Relaxed crystal structures

SmVO4 (P6222), relaxed in r2SCAN:
{"group": "P6_222", "cell": {"a": 7.24, "c": 6.602}, "sites": [["Sm", "3c", 0.5, 0, 0], ["V", "3d", 0.5, 0, 0.5], ["O", "12k", 0.4423, 0.1473, 0.3391]]}

LaSm2Nb3O12 (I41/amd), relaxed in r2SCAN:
{"group": "I4_1/amd", "origin": 1, "cell": {"a": 7.466, "c": 20.311}, "sites": [["La", "4a", 0, 0, 0], ["Sm", "8e", 0, 0, 0.3349], ["Nb", "4b", 0, 0, 0.5], ["Nb", "8e", 0, 0, 0.169], ["O", "16h", 0, 0.1834, 0.2296], ["O", "16h", 0, 0.1874, 0.5596], ["O", "16h", 0, 0.1892, 0.8896]]}

Sm2MoSiO8 (I-4m2), relaxed in r2SCAN:
{"group": "I-4m2", "cell": {"a": 7.236, "c": 6.416}, "sites": [["Sm", "2a", 0, 0, 0], ["Sm", "2c", 0, 0.5, 0.25], ["Si", "2b", 0, 0, 0.5], ["Mo", "2d", 0, 0.5, 0.75], ["O", "8i", 0.1771, 0, 0.6633], ["O", "8i", 0.3145, 0, 0.0745]]}

Sm2AcV3O12 (I41/amd), relaxed in r2SCAN:
{"group": "I4_1/amd", "origin": 1, "cell": {"a": 7.42, "c": 19.401}, "sites": [["Ac", "4a", 0, 0, 0], ["Sm", "8e", 0, 0, 0.3365], ["V", "4b", 0, 0, 0.5], ["V", "8e", 0, 0, 0.1713], ["O", "16h", 0, 0.1729, 0.2289], ["O", "16h", 0, 0.1788, 0.5564], ["O", "16h", 0, 0.182, 0.8831]]}

Sm2WSiO8 (I-4m2), relaxed in r2SCAN:
{"group": "I-4m2", "cell": {"a": 7.242, "c": 6.437}, "sites": [["Sm", "2a", 0, 0, 0], ["Sm", "2c", 0, 0.5, 0.25], ["Si", "2b", 0, 0, 0.5], ["W", "2d", 0, 0.5, 0.75], ["O", "8i", 0.1772, 0, 0.6625], ["O", "8i", 0.3133, 0, 0.0738]]}
